Relaxed point defects in KNaGa2H8 (R-3m)

Each is one defect in a periodic cell, named by the atoms that it adds and removes. Nearby atoms may have rearranged, and its site needn't be the most stable one. Unless it was free, the lattice is the bulk crystal's, which may come from another functional.

Zn in place of one Ga atom (Ga11H48K6Na6Zn, charge -1), relaxed in r2SCAN:
72
Lattice="-2.6785 -7.7322 6.391 -8.0356 1.5464 6.391 -8.0356 -1.5464 -6.391" pbc="T T T"
K -8.03 -1.531 -6.313
H -8.042 -1.556 -3.571
Na -10.492 -2.952 -3.14
Zn -8.033 -1.547 -1.941
H -10.723 -4.708 -1.453
H -12.122 -2.296 -1.439
H -9.351 -2.308 -1.351
H -6.711 -2.307 -1.363
K -8.035 -4.428 -0.066
K -10.543 -0.108 -0.077
K -5.531 -0.104 -0.082
K -13.358 -4.63 0.004
H -12.171 -6.973 1.378
H -9.277 -6.953 1.38
H -14.796 -2.413 1.385
H -13.34 0.082 1.389
H -2.748 0.06 1.381
H -10.748 -4.609 1.526
H -5.327 -4.56 1.46
H -12.042 -2.362 1.517
H -9.455 -2.369 1.523
H -6.622 -2.33 1.517
H -4.03 -2.321 1.506
H -8.044 0.046 1.514
Ga -13.469 -7.724 1.913
Ga -7.974 -7.694 1.907
Ga -16.093 -3.154 1.928
Ga -5.319 -3.076 2.041
Ga -10.753 -3.114 2.07
H -13.424 -4.661 2.814
H -2.676 -4.674 2.819
H -7.998 -4.618 2.825
H -10.672 0.012 2.834
H -5.388 0.01 2.829
Na -10.713 -6.449 3.23
Na -16.044 -6.182 3.2
Na -5.385 -6.201 3.187
Na -8.044 -1.555 3.222
Na -13.605 -1.416 3.236
H -13.504 -7.699 3.491
H -7.934 -7.667 3.488
H -16.096 -3.197 3.504
H -10.731 -3.095 3.643
H -5.334 -3.122 3.616
Ga -2.677 -4.654 4.398
Ga -13.397 -4.644 4.393
Ga -8.016 -4.629 4.403
Ga -10.693 0.009 4.412
Ga -5.37 0.007 4.407
H -17.459 -5.401 4.949
H -12.1 -5.385 4.933
H -3.971 -5.403 4.945
H -13.388 -3.15 4.931
H -16.084 -7.78 4.952
H -10.708 -7.753 5.025
H -5.327 -7.775 4.955
H -14.687 -5.387 4.952
H -9.31 -5.362 4.95
H -6.719 -5.368 4.952
H -8.005 -3.134 4.952
H -11.978 -0.741 4.96
H -9.397 -0.731 4.968
H -6.666 -0.734 4.961
K -10.751 -3.109 6.378
H -14.721 -5.405 7.738
H -6.716 -5.424 7.742
H -12.007 -5.446 7.832
H -9.426 -5.449 7.835
H -8.065 -3.097 7.755
H -9.351 -0.859 7.778
Ga -10.717 -6.18 8.404
H -10.72 -6.134 9.981

Zn in place of one Ga atom (Ga11H48K6Na6Zn, charge +1), loosely relaxed in r2SCAN:
72
Lattice="-2.6785 -7.7322 6.391 -8.0356 1.5464 6.391 -8.0356 -1.5464 -6.391" pbc="T T T"
H -8.45 -1.297 -3.643
Zn -7.092 -1.589 -2.956
H -8.217 -4.597 -2.779
H -6.437 -2.384 -1.79
H -9.366 -6.84 -1.456
H -10.658 -4.584 -1.495
H -12.009 -2.262 -1.495
H -8.783 -0.667 -1.394
H -8.549 -0.786 -0.669
K -7.919 -4.57 -0.098
K -5.246 -0.005 0.05
H -9.26 -6.902 1.126
H -10.66 -4.616 1.213
H -9.357 -2.361 1.245
H -11.949 -2.375 1.266
H -12.173 -6.909 1.424
H -5.409 -4.606 1.446
H -4.078 -2.378 1.406
H -6.656 -2.344 1.361
H -8.043 0.06 1.368
H -2.716 0.107 1.389
H -14.719 -2.318 1.652
Ga -10.637 -3.133 1.768
Ga -13.438 -7.692 1.986
H -6.776 -7.286 2.017
Ga -16.061 -3.077 2.046
Ga -5.382 -3.1 1.955
H -13.859 0.011 1.969
Ga -8.288 -7.635 2.109
H -8.183 -4.782 2.779
H -10.64 -0.248 2.821
H -2.756 -4.645 2.851
H -5.402 0.109 2.877
H -13.299 -4.653 2.969
Na -10.842 -5.979 3.083
Na -2.669 -1.537 3.068
Na -7.983 -1.514 3.171
Na -5.173 -6.052 3.289
Na -12.958 -2.034 3.304
H -10.688 -3.17 3.36
H -5.415 -3.066 3.533
H -13.421 -7.728 3.567
H -8.941 -7.567 3.616
Ga -8.107 -4.688 4.362
Ga -2.64 -4.556 4.428
Ga -10.636 -0.083 4.391
Ga -13.346 -4.791 4.549
Ga -5.326 -0.002 4.454
H -5.368 -7.834 4.82
H -6.827 -5.482 4.886
H -8.023 -3.178 4.85
H -12.108 -5.656 5.034
H -14.699 -5.452 5.047
H -9.416 -5.359 4.972
H -11.877 -0.856 5.011
H -6.578 -0.809 5.009
H -9.31 -0.726 4.98
H -16.071 -7.813 5.091
H -3.91 -5.286 5.069
H -13.234 -3.333 5.176
K -2.791 -7.738 6.33
K -5.423 -3.124 6.357
K -10.616 -3.092 6.453
K -13.64 -7.654 6.557
H -9.488 -5.399 7.777
H -6.718 -5.42 7.84
H -9.262 -0.796 7.752
H -12.085 -5.471 7.854
H -7.975 -3.025 7.9
Ga -10.748 -6.189 8.337
Na -8.111 -4.721 9.594
H -10.696 -6.223 9.919

Zn in place of one Ga atom (Ga11H48K6Na6Zn, atomic moments summing to 0.4 μB), loosely relaxed in r2SCAN:
72
Lattice="-2.6785 -7.7322 6.391 -8.0356 1.5464 6.391 -8.0356 -1.5464 -6.391" pbc="T T T"
K -8.025 -1.543 -6.336
H -5.937 -1.301 -4.028
H -8.513 -1.835 -3.628
Na -10.508 -3.041 -3.373
Zn -7.328 -1.391 -2.647
H -6.588 -2.456 -1.682
H -10.541 -4.618 -1.578
H -11.963 -2.274 -1.562
H -9.367 -6.918 -1.363
H -9.373 -1.74 -1.28
H -9.268 -1.947 -0.541
K -7.896 -4.595 -0.068
H -12.149 -6.97 1.34
H -10.711 -4.505 1.307
H -6.537 -2.294 1.324
H -11.912 -2.221 1.317
H -8.082 0.075 1.313
H -2.76 0.085 1.321
H -5.296 -4.561 1.437
H -3.948 -2.349 1.404
H -9.307 -6.71 1.542
H -14.65 -2.424 1.457
H -9.327 -2.32 1.502
Ga -13.438 -7.717 1.909
Ga -15.957 -3.205 1.923
Ga -10.675 -3.038 1.914
Ga -5.272 -3.048 1.935
Ga -8.149 -7.446 2.363
H -7.875 -4.469 2.747
H -10.658 -0.046 2.811
H -5.384 0.117 2.834
H -13.242 -4.647 2.91
Na -10.9 -6.029 3.118
Na -5.338 -6.108 3.194
Na -7.856 -1.454 3.172
Na -13.155 -1.837 3.291
H -13.403 -7.73 3.491
H -16.023 -3.296 3.498
H -10.831 -3.087 3.487
H -5.33 -2.998 3.511
Ga -7.98 -4.522 4.324
H -10.051 -7.643 4.353
Ga -2.563 -4.603 4.373
Ga -10.622 0.023 4.387
Ga -5.263 0.02 4.407
Ga -13.349 -4.722 4.489
H -9.319 -5.206 4.82
H -5.281 -7.743 4.88
H -14.685 -5.434 4.95
H -6.714 -5.273 4.938
H -3.912 -5.259 4.906
H -7.96 -3.024 4.887
H -9.298 -0.676 4.923
H -15.983 -7.793 5.044
H -6.516 -0.764 4.994
H -11.876 -0.74 4.994
H -12.101 -5.529 5.052
H -13.302 -3.257 5.093
K -8.044 -7.697 6.256
K -5.32 -3.1 6.304
K -10.593 -3.073 6.368
K -13.525 -7.569 6.491
H -9.449 -5.429 7.685
H -7.884 -3.134 7.712
H -9.212 -0.939 7.722
H -6.696 -5.403 7.783
H -14.819 -5.718 7.926
H -12.037 -5.413 7.86
Ga -10.712 -6.177 8.296
H -10.521 -3.18 9.19
Na -8.081 -4.67 9.542
H -10.59 -6.221 9.874

Zn in place of one Ga atom (Ga11H48K6Na6Zn, charge +2, atomic moments summing to 0.6 μB), loosely relaxed in r2SCAN:
72
Lattice="-2.6785 -7.7322 6.391 -8.0356 1.5464 6.391 -8.0356 -1.5464 -6.391" pbc="T T T"
H -6.073 -1.284 -4.611
Zn -7.064 -1.285 -3.145
H -6.889 -2.41 -2.1
H -11.983 -2.339 -1.576
H -10.569 -4.73 -1.374
H -8.702 -0.546 -1.28
H -8.453 -0.609 -0.558
K -7.99 -4.42 -0.179
K -5.245 -0.004 0.097
H -9.271 -6.537 1.119
H -10.767 -4.559 1.236
H -9.425 -2.319 1.233
H -4.154 -2.465 1.276
H -12.024 -2.301 1.26
H -12.058 -6.95 1.412
H -5.508 -4.673 1.406
H -6.726 -2.377 1.401
H -8.01 0.056 1.391
H -14.753 -2.431 1.483
H -2.501 -0.128 1.584
Ga -10.719 -3.061 1.763
Ga -5.442 -3.17 1.905
Ga -8.32 -7.361 2.021
H -6.778 -7.308 2.001
Ga -16.019 -3.254 1.992
Ga -12.996 -7.995 2.239
H -11.198 -8.446 2.646
H -10.676 -0.165 2.796
H -5.213 0.291 2.815
H -8.105 -4.912 2.869
H -13.316 -4.693 2.986
H -2.79 -4.715 2.958
Na -2.866 -1.961 3.096
Na -13.172 -2.069 3.233
Na -8.113 -1.49 3.152
Na -5.168 -6.049 3.316
Na -10.78 -5.67 3.252
H -10.749 -3.108 3.359
H -5.315 -3.135 3.482
H -8.973 -7.431 3.577
H -16.011 -3.375 3.564
H -13.276 -7.78 3.757
Ga -8.04 -4.662 4.445
Ga -10.782 -0.069 4.364
Ga -5.253 0.008 4.375
Ga -2.621 -4.702 4.541
Ga -13.409 -4.767 4.575
H -7.974 -3.124 4.804
H -6.552 -0.808 4.793
H -5.436 -7.832 4.859
H -12.114 -0.772 4.871
H -17.403 -5.49 4.998
H -6.767 -5.416 5.041
H -9.522 -0.808 5.001
H -15.999 -7.864 5.131
H -14.72 -5.505 5.065
H -12.125 -5.541 5.111
H -9.355 -5.309 5.073
H -13.389 -3.285 5.146
H -3.91 -5.377 5.2
K -8.079 1.282 6.17
K -5.372 -3.045 6.28
K -10.693 -3.131 6.443
K -13.611 -7.622 6.587
H -9.447 -5.408 7.812
H -7.939 -3.173 7.756
H -12.054 -5.47 7.876
H -6.152 -5.514 7.911
H -9.292 -0.952 7.88
Ga -10.719 -6.192 8.357
Na -8.087 -4.707 9.633
H -10.677 -6.241 9.937
